Relaxed crystal structures

SrBePF (P4/nmm), relaxed in r2SCAN:
{"group": "P4/nmm", "origin": 2, "cell": {"a": 3.83, "c": 8.908}, "sites": [["Sr", "2c", 0.25, 0.25, 0.3311], ["Be", "2a", 0.75, 0.25, 0], ["P", "2c", 0.25, 0.25, 0.8624], ["F", "2b", 0.75, 0.25, 0.5]]}
